Relaxed structures from a DFT study of one H2 molecule in hydrogenated amorphous silicon nitride (SiN:H) with 20% H (modelled as Si44N62H26)

They can include metastable forms, forms that only their symmetry keeps from distorting, and reference structures, such as a clean host or a free molecule. Many lattices were held, and may come from another functional. Learned potentials proposed many of the starting structures, and made any amorphous part.

A cell of the film with one added H2 (28 H, 62 N and 44 Si atoms), relaxed in r2SCAN+rVV10:
134
Lattice="10.9457 0.0126 0.1342 0.0137 10.8447 -0.291 0.1327 -0.2902 11.6509" pbc="T T T"
N 7.635 4.162 -0.002
Si 2.063 7.413 -0.015
N 9.914 9.201 0.037
Si 4.763 0.76 0.109
N 3.564 6.457 0.21
N 4.481 4.014 0.278
N 9.448 6.441 0.356
N 6.515 6.561 0.415
H 1.949 2.792 0.533
N 0.969 3.119 0.47
Si 6.123 3.345 0.569
Si 7.948 5.658 0.821
H 8.013 0.008 0.996
Si 0.095 1.714 1.039
Si 10.171 7.865 1.124
N 5.048 8.714 1.222
N 1.188 0.354 1.295
N 0.975 7.531 1.314
Si 3.815 5.248 1.418
H 1.744 4.271 1.593
N 4.649 0.593 1.82
Si 5.867 7.333 1.826
H 3.197 2.656 2.006
N 2.394 4.804 2.206
Si 4.433 9.917 2.319
H 9.103 2.172 2.423
N 5.838 3.214 2.353
H 9.425 7.989 2.371
H 7.496 8.783 2.416
N 7.74 5.294 2.512
N 5.031 5.911 2.526
Si 4.417 2.147 2.604
N 10.1 2.061 2.619
N 2.8 9.482 2.637
Si 1.505 10.623 2.578
Si 1.612 8.155 2.816
N 6.951 8.095 2.947
H 8.578 5.02 3.023
N 0.42 9.372 3.096
Si 6.203 4.752 3.157
H 0.141 5.041 3.476
Si 1.619 5.124 3.675
N 1.267 1.148 3.861
N 1.957 6.862 3.947
N 5.213 10.114 3.87
Si 10.49 1.446 4.196
N 3.982 1.833 4.249
H 9.437 7.468 4.294
Si 6.251 8.825 4.34
N 9.333 0.125 4.473
H 4.712 7.098 4.605
Si 10.383 9.594 4.556
Si 2.343 2.103 4.872
N 1.987 3.849 4.853
N 6.24 4.677 4.913
H 2.046 7.211 4.902
Si 5.167 0.816 4.989
N 6.73 1.546 5
N 9.684 8.125 5.032
N 5.519 7.462 5.123
N 7.341 9.529 5.441
Si 7.936 0.324 5.52
H 8.871 4.303 5.494
Si 6.776 3.187 5.709
H 1.432 4.01 5.701
N 10.677 2.005 5.847
N 0.316 10.027 5.827
N 8.434 3.466 5.858
Si 6.333 6.183 5.937
H 3.093 9.639 5.951
Si 8.427 8.335 6.175
N 2.133 1.3 6.484
H 0.286 9.312 6.549
N 4.744 0.798 6.627
N 7.896 6.738 6.551
Si 0.5 0.77 6.713
Si 9.362 2.423 6.822
H 3.478 4.306 6.941
H 5.368 8.899 6.856
Si 3.249 0.073 6.962
H 9.939 5.244 7.024
N 8.439 0.923 7.068
N 6.096 3.184 7.342
H 2.876 6.634 7.298
H 3.134 3.834 7.405
N 5.583 5.926 7.452
N 8.938 9.06 7.626
Si 8.881 5.908 7.825
Si 5.27 1.811 7.946
N 5.242 8.735 7.851
H 9.878 3.065 8.021
H 1.041 5.348 8.042
Si 6.254 4.634 8.344
N 3.111 6.749 8.287
Si 9.009 -0.139 8.353
N 10.605 0.534 8.405
Si 4.795 7.182 8.392
H 8.575 8.562 8.441
H 7.777 2.405 8.517
N 3.359 -0.141 8.668
N 6.098 0.589 8.82
N 7.922 4.858 8.808
H 10.307 7.54 8.819
Si 5.029 10.13 8.803
N 4.123 2.408 9.146
Si 1.979 5.751 9.112
N 9.714 6.758 9.088
H 1.542 9.574 9.213
N 8.023 2.324 9.498
Si 2.959 1.251 9.612
N 1.375 1.931 9.596
N 8.373 10.558 9.745
Si 0.244 0.684 9.848
N 5.343 4.732 9.773
N 2.411 4.332 10.037
N 1.082 10.082 9.968
Si 7.168 0.98 10.089
Si 8.59 3.782 10.087
N 5.158 7.372 10.054
Si 4.042 3.744 10.216
N 10.358 4.185 10.244
N 1.096 6.576 10.377
Si 0.987 3.377 10.452
Si 10.405 5.949 10.478
N 5.281 9.934 10.515
Si 5.319 5.982 10.967
H 10.853 8.965 11.04
N 3.275 0.749 11.227
Si 4.639 8.534 11.21
N 2.913 8.691 11.31
Si 2.178 10.255 11.294
Si 9.172 10.356 11.296
N 10.233 0.922 11.449
N 6.243 1.513 11.465

A cell of the film with one added H2 (28 H, 62 N and 44 Si atoms), relaxed in r2SCAN+rVV10:
134
Lattice="10.9457 0.0126 0.1342 0.0137 10.8447 -0.291 0.1327 -0.2902 11.6509" pbc="T T T"
N 7.631 4.167 -0.008
Si 2.05 7.411 -0.009
N 9.913 9.221 0.037
Si 4.766 0.755 0.106
N 3.538 6.452 0.238
N 4.479 4.028 0.276
N 9.428 6.464 0.325
N 6.486 6.551 0.414
H 1.95 2.812 0.549
N 0.969 3.133 0.483
Si 6.12 3.35 0.565
Si 7.934 5.667 0.807
H 8.001 0.017 0.989
Si 0.095 1.727 1.048
Si 10.159 7.876 1.114
N 5.033 8.709 1.221
N 1.191 0.371 1.302
N 0.957 7.529 1.317
Si 3.803 5.243 1.438
H 1.736 4.266 1.646
N 4.654 0.589 1.818
Si 5.854 7.329 1.826
H 3.206 2.647 1.992
N 5.84 3.216 2.348
N 2.4 4.786 2.255
Si 4.43 9.916 2.319
H 9.103 2.176 2.435
H 9.412 7.993 2.361
H 7.48 8.789 2.401
N 7.737 5.304 2.501
N 5.025 5.91 2.537
Si 4.422 2.144 2.602
N 10.102 2.074 2.629
N 2.796 9.489 2.64
Si 1.508 10.638 2.586
Si 1.605 8.162 2.817
N 6.944 8.098 2.938
H 8.578 5.038 3.011
N 0.418 9.386 3.096
Si 6.205 4.755 3.154
H 0.167 5.012 3.557
Si 1.646 5.128 3.732
N 1.276 1.17 3.868
N 5.213 10.112 3.868
N 1.96 6.878 3.96
Si 10.496 1.459 4.205
N 3.987 1.833 4.246
H 9.442 7.476 4.297
Si 6.253 8.826 4.337
N 9.337 0.137 4.479
H 4.713 7.102 4.61
Si 10.384 9.605 4.559
Si 2.358 2.112 4.894
N 2.049 3.871 4.934
N 6.25 4.679 4.907
H 2.054 7.245 4.909
Si 5.169 0.813 4.987
N 6.729 1.546 4.998
N 9.689 8.134 5.034
N 5.525 7.464 5.122
N 7.343 9.532 5.437
Si 7.937 0.329 5.52
H 8.872 4.293 5.481
Si 6.774 3.188 5.704
H 1.48 4.018 5.776
N 0.319 10.036 5.829
N 10.684 2.016 5.857
N 8.433 3.461 5.856
Si 6.338 6.183 5.933
H 3.091 9.632 5.95
Si 8.43 8.342 6.177
N 2.14 1.299 6.494
N 7.902 6.742 6.543
H 0.3 9.317 6.547
N 4.744 0.79 6.623
Si 0.504 0.777 6.719
Si 9.362 2.427 6.826
H 5.383 8.886 6.869
Si 3.25 0.065 6.962
H 9.93 5.22 6.986
N 8.437 0.928 7.07
H 2.943 6.427 7.243
N 6.088 3.187 7.334
N 5.588 5.924 7.446
N 8.936 9.068 7.629
Si 8.893 5.899 7.801
Si 5.261 1.813 7.938
N 5.232 8.725 7.861
H 9.871 3.071 8.026
H 1.035 5.289 8.046
N 3.107 6.671 8.223
Si 6.255 4.636 8.342
Si 9.011 -0.132 8.352
N 10.606 0.542 8.408
Si 4.772 7.165 8.38
H 8.573 8.568 8.444
H 7.766 2.421 8.502
N 3.352 -0.145 8.668
N 6.083 0.591 8.823
N 7.925 4.875 8.804
H 10.372 7.508 8.762
Si 5.02 10.127 8.806
N 9.777 6.731 9.037
N 4.102 2.419 9.118
Si 1.974 5.727 9.103
H 1.531 9.583 9.22
N 7.998 2.349 9.486
Si 2.952 1.254 9.605
N 1.37 1.936 9.606
N 8.385 10.598 9.74
N 5.343 4.725 9.771
Si 0.237 0.695 9.854
N 1.075 10.093 9.975
Si 7.163 0.997 10.079
Si 8.586 3.792 10.083
N 2.409 4.33 10.051
N 5.071 7.348 10.056
H 7.322 8.148 10.073
Si 4.037 3.74 10.207
H 7.989 7.85 10.219
N 10.356 4.184 10.25
N 1.104 6.576 10.365
Si 0.985 3.379 10.463
Si 10.413 5.949 10.461
N 5.276 9.92 10.517
Si 5.282 5.965 10.977
H 10.858 8.992 11.048
N 3.28 0.752 11.22
Si 4.61 8.529 11.213
N 2.89 8.697 11.322
Si 2.172 10.267 11.3
Si 9.169 10.376 11.296
N 10.232 0.938 11.459
N 6.237 1.517 11.46

A cell of the film with one added H2 (28 H, 62 N and 44 Si atoms), relaxed in r2SCAN+rVV10:
134
Lattice="10.9457 0.0126 0.1342 0.0137 10.8447 -0.291 0.1327 -0.2902 11.6509" pbc="T T T"
N 7.626 4.156 0
Si 2.06 7.406 -0.013
N 9.943 9.169 -0.001
Si 4.759 0.756 0.108
N 3.557 6.448 0.22
N 4.471 4.004 0.279
N 9.443 6.43 0.359
N 6.508 6.557 0.417
H 1.932 2.791 0.544
N 0.951 3.112 0.479
Si 6.114 3.339 0.568
H 7.99 10.713 0.612
Si 7.942 5.651 0.823
Si 0.083 1.7 1.039
Si 10.175 7.855 1.115
N 5.045 8.712 1.224
N 1.187 0.35 1.297
N 0.974 7.52 1.32
Si 3.809 5.238 1.427
H 1.738 4.264 1.633
N 4.628 0.591 1.818
Si 5.863 7.329 1.828
H 3.173 2.647 2.01
N 2.398 4.793 2.239
Si 4.43 9.915 2.321
H 9.105 2.163 2.433
N 5.818 3.212 2.355
H 9.423 8.008 2.355
H 7.492 8.777 2.414
H 7.17 1.165 2.518
N 7.733 5.285 2.514
N 5.028 5.907 2.53
H 7.696 0.651 2.626
Si 4.395 2.144 2.606
N 10.103 2.055 2.625
N 2.799 9.479 2.641
Si 1.509 10.626 2.583
Si 1.612 8.153 2.82
N 6.947 8.091 2.948
H 8.571 5.008 3.024
N 0.422 9.374 3.096
Si 6.196 4.747 3.162
H 0.166 5.009 3.541
Si 1.645 5.122 3.72
N 1.275 1.156 3.866
N 5.213 10.114 3.871
N 1.963 6.868 3.962
Si 10.496 1.446 4.202
N 3.981 1.828 4.253
H 9.433 7.471 4.272
Si 6.248 8.823 4.341
N 9.338 0.125 4.484
H 4.705 7.099 4.613
Si 10.384 9.591 4.556
Si 2.351 2.104 4.894
N 2.04 3.862 4.922
N 6.239 4.673 4.915
H 2.047 7.229 4.914
Si 5.164 0.813 4.996
N 6.721 1.546 5.03
N 9.683 8.118 5.018
N 5.518 7.46 5.126
N 7.342 9.525 5.44
Si 7.934 0.323 5.528
H 8.863 4.306 5.508
Si 6.77 3.186 5.718
H 1.466 4.013 5.759
N 0.319 10.022 5.826
N 10.681 2.006 5.852
N 8.431 3.461 5.863
Si 6.33 6.178 5.938
H 3.085 9.627 5.955
Si 8.431 8.326 6.165
N 2.133 1.293 6.494
N 7.896 6.732 6.548
H 0.3 9.305 6.545
N 4.736 0.786 6.63
Si 0.5 0.765 6.714
Si 9.363 2.421 6.825
H 5.342 8.886 6.859
Si 3.243 0.061 6.966
H 9.934 5.236 7.027
N 8.441 0.921 7.072
N 6.08 3.185 7.344
H 2.94 6.461 7.274
N 5.584 5.92 7.453
N 8.955 9.047 7.61
Si 8.876 5.902 7.825
Si 5.256 1.809 7.944
N 5.223 8.726 7.856
H 9.876 3.06 8.027
H 1.032 5.308 8.048
Si 9.017 -0.151 8.338
Si 6.246 4.629 8.348
N 3.115 6.676 8.259
N 10.609 0.525 8.403
Si 4.785 7.167 8.392
H 8.575 8.557 8.423
H 7.786 2.387 8.517
N 3.349 -0.146 8.671
N 6.082 0.59 8.826
N 7.915 4.852 8.809
H 10.299 7.536 8.82
Si 5.018 10.126 8.805
N 4.097 2.419 9.122
Si 1.969 5.728 9.115
N 9.709 6.751 9.089
H 1.552 9.582 9.208
N 8.015 2.319 9.502
Si 2.946 1.253 9.605
N 1.361 1.928 9.603
N 8.374 10.545 9.712
Si 0.237 0.678 9.849
N 5.338 4.724 9.779
N 1.087 10.081 9.965
Si 7.167 0.969 10.086
Si 8.581 3.777 10.089
N 2.399 4.324 10.057
N 5.138 7.362 10.057
Si 4.03 3.739 10.214
N 10.349 4.18 10.248
N 1.093 6.572 10.373
Si 0.975 3.37 10.463
Si 10.399 5.944 10.478
N 5.276 9.928 10.516
Si 5.309 5.974 10.972
H 10.899 8.945 11.028
N 3.274 0.752 11.221
Si 4.633 8.529 11.213
N 2.907 8.687 11.313
Si 2.178 10.255 11.295
Si 9.177 10.305 11.254
N 10.219 0.896 11.451
N 6.246 1.501 11.47

A cell of the film with one added H2 (28 H, 62 N and 44 Si atoms), relaxed in r2SCAN+rVV10:
134
Lattice="10.9457 0.0126 0.1342 0.0137 10.8447 -0.291 0.1327 -0.2902 11.6509" pbc="T T T"
N 7.602 4.183 0.043
Si 2.027 7.433 0.03
Si 4.728 0.78 0.15
N 9.874 9.224 0.08
N 4.454 4.041 0.325
N 3.524 6.477 0.266
N 9.415 6.464 0.401
N 0.925 3.139 0.533
N 6.48 6.584 0.457
H 1.905 2.813 0.595
Si 6.092 3.366 0.614
Si 7.915 5.68 0.864
H 7.965 0.022 1.036
Si 0.05 1.733 1.089
Si 10.135 7.89 1.169
N 1.152 0.381 1.341
N 5.009 8.734 1.266
N 0.938 7.556 1.36
Si 3.781 5.267 1.471
H 1.715 4.277 1.68
N 4.621 0.613 1.861
Si 5.834 7.355 1.869
H 3.172 2.67 2.039
N 2.374 4.809 2.282
N 5.809 3.233 2.398
H 9.391 8.017 2.415
Si 4.401 9.94 2.362
H 9.053 2.163 2.473
H 7.457 8.813 2.454
Si 4.388 2.166 2.647
N 7.709 5.318 2.555
N 5.002 5.933 2.572
Si 1.474 10.663 2.627
N 10.054 2.085 2.666
N 2.766 9.518 2.68
Si 1.583 8.189 2.857
N 6.918 8.121 2.987
H 8.547 5.024 3.056
N 0.389 9.407 3.139
Si 6.174 4.773 3.2
H 0.145 5.058 3.59
Si 1.626 5.158 3.761
N 1.237 1.199 3.904
N 5.18 10.134 3.913
N 1.961 6.903 3.984
Si 10.455 1.482 4.244
N 3.95 1.853 4.291
H 9.385 7.508 4.318
Si 6.22 8.847 4.383
N 9.295 0.161 4.514
H 4.699 7.108 4.631
Si 10.341 9.631 4.591
Si 2.32 2.138 4.933
H 2.122 7.261 4.926
Si 5.132 0.834 5.032
N 6.692 1.568 5.046
N 2.015 3.898 4.966
N 6.211 4.7 4.953
N 9.642 8.158 5.059
N 5.492 7.481 5.164
H 8.831 4.323 5.535
N 7.307 9.555 5.484
Si 7.9 0.351 5.565
Si 6.736 3.209 5.752
H 1.438 4.049 5.802
N 10.641 2.044 5.894
N 8.392 3.492 5.911
N 0.261 10.075 5.861
Si 6.308 6.203 5.979
H 3.035 9.66 5.997
Si 8.394 8.361 6.217
H 0.492 7.312 6.434
N 2.097 1.328 6.536
N 7.871 6.761 6.592
H 0.322 9.342 6.559
N 4.703 0.81 6.668
Si 0.459 0.806 6.758
Si 9.323 2.45 6.871
H 5.277 8.901 6.898
Si 3.205 0.094 7.007
H 1.021 7.379 6.963
N 8.403 0.948 7.114
H 9.905 5.256 7.075
H 2.97 6.355 7.326
N 6.048 3.204 7.38
N 5.562 5.942 7.492
N 8.905 9.081 7.668
Si 8.847 5.926 7.87
N 5.175 8.744 7.897
Si 5.222 1.831 7.985
H 9.84 3.087 8.072
H 1.005 5.278 8.12
N 3.098 6.649 8.299
Si 8.976 -0.119 8.394
Si 6.219 4.649 8.388
Si 4.756 7.181 8.437
N 10.569 0.559 8.453
H 8.537 8.583 8.481
H 7.74 2.424 8.559
N 3.312 -0.118 8.712
Si 4.981 10.147 8.846
N 6.048 0.61 8.865
N 7.886 4.875 8.851
H 10.268 7.558 8.865
N 9.678 6.775 9.136
N 4.067 2.442 9.166
Si 1.942 5.728 9.171
H 1.498 9.6 9.259
N 7.98 2.345 9.541
Si 2.914 1.278 9.652
N 1.329 1.952 9.653
N 5.309 4.746 9.819
N 8.334 10.579 9.785
Si 0.2 0.706 9.898
N 1.04 10.104 10.017
Si 7.126 1 10.128
Si 8.553 3.8 10.132
N 2.374 4.338 10.126
N 5.106 7.384 10.1
Si 4.007 3.759 10.264
N 10.32 4.204 10.298
N 1.066 6.596 10.413
Si 0.946 3.391 10.518
Si 10.371 5.969 10.523
N 5.242 9.951 10.557
Si 5.278 5.994 11.016
H 10.815 8.992 11.085
N 3.241 0.774 11.267
Si 4.6 8.552 11.254
Si 2.14 10.28 11.34
Si 9.128 10.376 11.338
N 2.874 8.713 11.353
N 10.188 0.942 11.499
N 6.205 1.535 11.505

A cell of the film with one added H2 (28 H, 62 N and 44 Si atoms), relaxed in r2SCAN+rVV10:
134
Lattice="11.3956 -0.1484 0.1518 -0.1483 11.091 -0.0746 0.1514 -0.0749 10.7624" pbc="T T T"
N 1.528 4.753 0.124
N 7.647 5.659 0.209
N 1.592 10.502 0.348
Si 8.625 2.432 0.372
N 5.603 3.991 0.46
Si 3.824 7.249 0.516
N 6.023 10.244 0.459
H 2.595 10.496 0.53
N 9.835 1.224 0.555
Si 11.03 2.418 0.742
N 9.767 3.667 0.9
Si 6.647 6.907 0.956
N 7.229 1.721 1.075
H 3.612 5.936 1.128
N 0.712 7.424 1.079
Si 7.543 9.735 1.113
Si 0.724 9.272 1.247
N 10.553 9.884 1.336
Si 8.807 5.009 1.441
N 3.286 3.057 1.479
H 3.51 8.317 1.493
Si 1.709 3.87 1.596
N 7.609 8.131 1.692
N 0.711 2.435 1.887
Si 5.973 4.46 2.157
N 9.629 6.285 2.244
N 5.774 6.177 2.286
Si -0.031 6.435 2.331
N 8.067 10.769 2.439
N 7.697 4.274 2.576
N 0.628 4.851 2.557
H 5.058 0.113 2.688
Si 7.205 1.147 2.729
Si 9.765 10.363 2.813
N 5.406 1.05 2.904
Si 4.101 2.247 2.875
N 1.286 9.277 2.862
Si 8.679 7.593 2.991
H 1.677 10.179 3.114
Si 0.951 1.583 3.31
N 5.015 3.679 3.423
N 2.712 1.402 3.545
N 9.776 8.807 3.57
N 11.204 0.161 3.73
H 5.175 8.301 3.698
Si 5.817 6.984 3.844
N 0.185 7.053 3.895
Si 0.026 8.716 3.916
N 7.9 2.033 4.09
Si 0.149 4.188 4.103
Si 8.194 3.802 4.176
N 7.518 7.188 4.212
H 2.949 0.913 4.412
N 0.441 2.582 4.6
H 4.13 9.944 4.607
H 4.619 10.496 4.727
N 9.839 4.366 4.78
Si 5.293 4.361 5.008
N 1.45 4.921 4.996
N 4.884 6.095 5.072
H 7.849 6.773 5.081
N 7.002 4.4 5.301
Si 1.026 6.518 5.259
Si 10.85 10.897 5.348
N 9.298 0.031 5.448
N 0.225 9.465 5.448
Si 8.016 1.203 5.629
N 2.348 7.54 5.567
H 6.909 10.177 5.59
H 1.834 4.462 5.82
H 8.791 10.398 5.996
N 6.906 -0.036 6.163
H 2.635 10.186 6.176
Si 0.572 2.422 6.296
H 4.983 2.465 6.333
N 4.626 3.427 6.323
Si 3.782 6.779 6.258
Si 1.736 9.033 6.269
Si 10.167 4.912 6.462
N 0.197 0.767 6.666
N 11.218 6.327 6.678
H 1.969 2.612 6.774
N 7.8 2.441 6.901
H 4.314 0.003 6.956
Si 7.351 4.133 6.977
N 11.005 3.532 7.141
H 9.674 9.118 7.114
N 8.71 5.146 7.313
N 3.488 5.484 7.397
N 4.175 8.065 7.356
H 5.158 8.256 7.574
N 4.865 0.397 7.719
N 9.27 9.838 7.716
Si 6.285 10.864 7.728
Si 4.489 4.178 7.903
H 8.565 5.996 7.852
N 1.514 8.482 7.915
H 2.378 1.148 7.98
H 11.441 3.858 8.009
Si 0.13 7.385 7.981
Si 10.549 0.054 8.126
H 10.226 2.278 8.19
H 3.104 5.918 8.241
H 1.487 4.209 8.335
N 6.208 4.447 8.35
H 10.362 8.033 8.427
N 9.715 1.442 8.513
Si 8.129 1.947 8.515
N 6.55 9.291 8.514
N 2.493 0.485 8.741
Si 3.079 8.37 8.694
H 8.414 7.628 8.928
Si 8.248 9.099 8.892
N 7.103 0.74 9.077
Si 4.066 0.213 9.207
N 3.673 3.462 9.304
N 0.289 6.29 9.264
N 11.181 10.602 9.467
Si 1.946 3.586 9.558
N 3.995 9.604 9.577
N 8.103 3.136 9.731
H 10.822 5.653 9.661
Si 1.33 0.45 9.935
N 2.861 7.157 9.927
Si 6.938 4.361 9.997
Si 5.585 9.09 9.985
N 0.985 2.21 10.066
N 8.637 9.798 10.409
N 4.796 1.226 10.456
Si 1.42 6.384 10.515
Si 6.433 0.727 10.706
N 5.596 7.489 10.651
Si 4.413 2.908 10.791
Si 10.074 10.602 10.757

A cell of the film with one added H2 (28 H, 62 N and 44 Si atoms), relaxed in r2SCAN+rVV10:
134
Lattice="11.3956 -0.1484 0.1518 -0.1483 11.091 -0.0746 0.1514 -0.0749 10.7624" pbc="T T T"
N 1.527 4.754 0.121
N 7.645 5.657 0.21
N 1.592 10.505 0.348
Si 8.621 2.429 0.39
N 5.603 3.992 0.464
Si 3.823 7.246 0.506
N 6.017 10.245 0.467
H 2.593 10.508 0.541
N 9.835 1.225 0.562
Si 11.029 2.419 0.743
N 9.765 3.665 0.914
Si 6.645 6.909 0.949
N 7.221 1.72 1.092
H 3.613 5.927 1.104
N 0.713 7.423 1.075
Si 7.54 9.739 1.117
Si 0.724 9.272 1.245
N 10.552 9.881 1.337
Si 8.805 5.009 1.444
N 3.288 3.056 1.485
H 3.508 8.307 1.49
Si 1.71 3.869 1.595
N 7.612 8.132 1.678
N 0.713 2.432 1.885
Si 5.971 4.466 2.159
N 9.632 6.286 2.236
N 5.764 6.187 2.282
Si -0.029 6.432 2.326
N 8.065 10.765 2.446
N 7.693 4.282 2.583
N 0.627 4.847 2.553
Si 7.199 1.14 2.744
H 5.048 0.092 2.753
Si 9.765 10.361 2.815
N 5.402 1.034 2.936
Si 4.103 2.243 2.883
N 1.287 9.274 2.857
Si 8.681 7.593 2.976
H 1.683 10.172 3.114
Si 0.951 1.578 3.308
N 5.02 3.676 3.425
N 2.712 1.398 3.549
N 9.777 8.803 3.567
N 11.203 0.158 3.73
H 5.161 8.323 3.734
Si 5.809 6.994 3.84
N 0.187 7.048 3.89
Si 0.029 8.711 3.91
N 7.9 2.033 4.097
Si 0.15 4.182 4.099
Si 8.194 3.803 4.182
N 7.516 7.188 4.186
H 2.942 0.931 4.431
N 0.443 2.576 4.598
N 9.843 4.36 4.781
Si 5.296 4.36 5.01
N 1.452 4.914 4.991
N 4.879 6.092 5.062
H 7.855 6.824 5.072
N 7.007 4.403 5.314
Si 1.026 6.51 5.253
Si 10.851 10.889 5.346
N 9.296 0.019 5.445
N 0.234 9.461 5.441
Si 8.016 1.195 5.633
N 2.349 7.526 5.56
H 6.882 10.174 5.588
H 1.834 4.455 5.817
H 8.784 10.381 5.984
H 2.687 10.162 6.088
N 6.899 -0.038 6.166
Si 1.756 9.031 6.244
Si 0.583 2.411 6.291
H 4.983 2.465 6.329
N 4.625 3.426 6.322
Si 3.784 6.779 6.256
Si 10.178 4.896 6.466
N 0.2 0.759 6.664
N 11.219 6.32 6.673
H 6.676 6.832 6.739
H 1.983 2.595 6.763
N 7.806 2.427 6.908
H 4.32 0.034 6.954
Si 7.364 4.117 6.987
N 11.021 3.519 7.138
H 9.671 9.117 7.128
H 6.901 7.394 7.172
N 8.737 5.103 7.346
N 4.162 8.08 7.347
N 3.509 5.491 7.406
H 5.139 8.282 7.57
N 4.867 0.414 7.726
N 9.268 9.845 7.721
Si 6.284 10.876 7.734
H 8.566 5.99 7.812
Si 4.497 4.172 7.906
N 1.515 8.499 7.896
H 2.38 1.156 7.983
H 11.449 3.842 8.011
Si 0.133 7.393 7.966
Si 10.552 0.054 8.127
H 10.23 2.279 8.182
H 1.494 4.212 8.331
H 3.136 5.929 8.254
N 6.215 4.428 8.354
H 10.359 8.034 8.408
N 9.724 1.444 8.517
Si 8.137 1.945 8.527
N 6.548 9.308 8.527
N 2.491 0.485 8.737
Si 3.072 8.38 8.688
H 8.417 7.645 8.943
Si 8.247 9.116 8.904
N 7.104 0.744 9.087
Si 4.064 0.218 9.211
N 3.675 3.461 9.307
N 0.29 6.302 9.255
N 11.181 10.602 9.47
Si 1.948 3.588 9.557
H 10.817 5.673 9.647
N 3.992 9.609 9.575
N 8.107 3.129 9.745
Si 1.33 0.452 9.934
N 2.858 7.163 9.918
Si 6.941 4.355 10.001
Si 5.58 9.096 9.989
N 0.984 2.213 10.064
N 8.633 9.814 10.416
N 4.793 1.227 10.464
Si 1.419 6.387 10.508
N 5.594 7.491 10.643
Si 6.429 0.728 10.715
Si 4.413 2.909 10.796
Si 10.076 10.606 10.761

A cell of the film with one added H2 (28 H, 62 N and 44 Si atoms), relaxed in r2SCAN+rVV10:
134
Lattice="11.3956 -0.1484 0.1518 -0.1483 11.091 -0.0746 0.1514 -0.0749 10.7624" pbc="T T T"
N 1.523 4.76 0.124
N 7.639 5.659 0.212
Si 8.616 2.43 0.39
N 1.601 10.504 0.359
N 5.596 3.99 0.461
Si 3.819 7.243 0.507
N 6.017 10.241 0.462
H 2.604 10.495 0.541
N 9.83 1.227 0.574
Si 11.024 2.421 0.748
N 9.76 3.668 0.911
Si 6.635 6.906 0.95
N 7.217 1.718 1.093
H 3.597 5.926 1.104
N 0.714 7.427 1.086
Si 7.535 9.736 1.122
Si 0.727 9.275 1.256
N 10.558 9.889 1.347
Si 8.799 5.01 1.445
N 3.283 3.052 1.484
H 3.507 8.306 1.49
Si 1.706 3.87 1.596
N 7.596 8.129 1.69
N 0.707 2.434 1.892
Si 5.962 4.461 2.156
N 9.625 6.286 2.243
N 5.737 6.178 2.269
Si -0.035 6.434 2.332
N 8.059 10.761 2.453
N 7.686 4.283 2.583
N 0.621 4.849 2.553
Si 7.195 1.136 2.744
H 5.044 0.087 2.752
Si 9.761 10.359 2.822
N 5.397 1.03 2.936
Si 4.098 2.238 2.883
N 1.283 9.273 2.871
Si 8.668 7.588 2.983
H 1.677 10.17 3.131
Si 0.946 1.576 3.312
N 5.017 3.67 3.425
N 2.707 1.395 3.551
N 9.768 8.798 3.567
N 11.198 0.157 3.741
H 5.146 8.319 3.719
Si 5.785 6.987 3.824
N 0.179 7.046 3.901
Si 0.019 8.71 3.918
N 7.898 2.029 4.096
Si 0.15 4.181 4.099
Si 8.193 3.796 4.179
N 7.487 7.16 4.178
H 2.939 0.928 4.432
N 0.44 2.576 4.601
N 9.841 4.36 4.783
Si 5.296 4.355 5.008
N 1.464 4.909 4.979
H 7.792 6.627 4.988
N 4.88 6.086 5.062
N 7.007 4.399 5.311
Si 1.037 6.503 5.251
N 0.231 9.46 5.45
Si 10.848 10.889 5.359
N 9.294 0.019 5.454
Si 8.013 1.195 5.634
N 2.357 7.525 5.555
H 6.877 10.177 5.578
H 1.845 4.45 5.806
H 8.78 10.392 6.004
H 8.664 7.928 6.122
H 2.694 10.16 6.081
N 6.894 -0.038 6.16
Si 1.76 9.03 6.239
Si 0.584 2.415 6.294
H 4.988 2.46 6.333
N 4.63 3.421 6.324
Si 3.788 6.771 6.254
H 9.318 7.598 6.27
Si 10.178 4.893 6.47
N 0.198 0.767 6.673
N 11.245 6.3 6.683
H 1.983 2.603 6.767
N 7.807 2.429 6.91
H 4.328 0.033 6.952
Si 7.359 4.121 6.986
N 11.025 3.524 7.142
H 9.652 9.191 7.137
N 8.729 5.113 7.34
N 4.187 8.058 7.35
N 3.494 5.48 7.397
H 5.17 8.244 7.569
N 4.873 0.409 7.728
Si 6.291 10.867 7.732
H 0.075 4.009 7.849
H 8.555 6.001 7.805
N 9.264 9.901 7.756
Si 4.492 4.172 7.904
N 1.533 8.497 7.892
H 2.38 1.16 7.993
Si 0.146 7.4 7.963
Si 10.557 0.088 8.151
H 10.238 2.321 8.212
H 3.115 5.918 8.242
H 1.49 4.224 8.34
N 6.21 4.441 8.351
H 10.375 8.063 8.352
N 9.738 1.482 8.543
Si 8.139 1.948 8.529
N 6.555 9.293 8.518
N 2.494 0.487 8.745
Si 3.087 8.372 8.684
H 8.443 7.653 8.936
Si 8.253 9.121 8.909
N 7.115 0.737 9.085
Si 4.067 0.214 9.209
N 3.671 3.461 9.306
N 0.274 6.329 9.27
N 11.186 10.614 9.486
Si 1.945 3.592 9.562
N 3.997 9.605 9.571
N 8.092 3.131 9.748
H 10.797 5.707 9.659
Si 1.338 0.455 9.949
N 2.855 7.162 9.918
Si 6.933 4.359 10.001
Si 5.585 9.09 9.983
N 0.986 2.216 10.073
N 8.636 9.808 10.43
N 4.796 1.225 10.46
Si 1.414 6.394 10.515
N 5.59 7.487 10.641
Si 6.432 0.725 10.711
Si 4.41 2.905 10.794
Si 10.076 10.608 10.772
